Relaxed crystal structures

Fe2GeSi (P4/mmm), relaxed in r2SCAN:
{"group": "P4/mmm", "cell": {"a": 2.789, "c": 5.61}, "sites": [["Fe", "2g", 0, 0, 0.2593], ["Ge", "1c", 0.5, 0.5, 0], ["Si", "1d", 0.5, 0.5, 0.5]]}

LuPd2Si (Pnma), relaxed in r2SCAN:
{"group": "Pnma", "cell": {"a": 7.158, "b": 6.956, "c": 5.424}, "sites": [["Lu", "4c", 0.0261, 0.25, 0.1393], ["Pd", "8d", 0.1795, 0.0518, 0.5939], ["Si", "4c", 0.3784, 0.25, 0.862]]}

YRh2Si (Fm-3m), relaxed in r2SCAN:
{"group": "Fm-3m", "cell": {"a": 6.356}, "sites": [["Y", "4a", 0, 0, 0], ["Rh", "8c", 0.25, 0.25, 0.25], ["Si", "4b", 0.5, 0.5, 0.5]]}
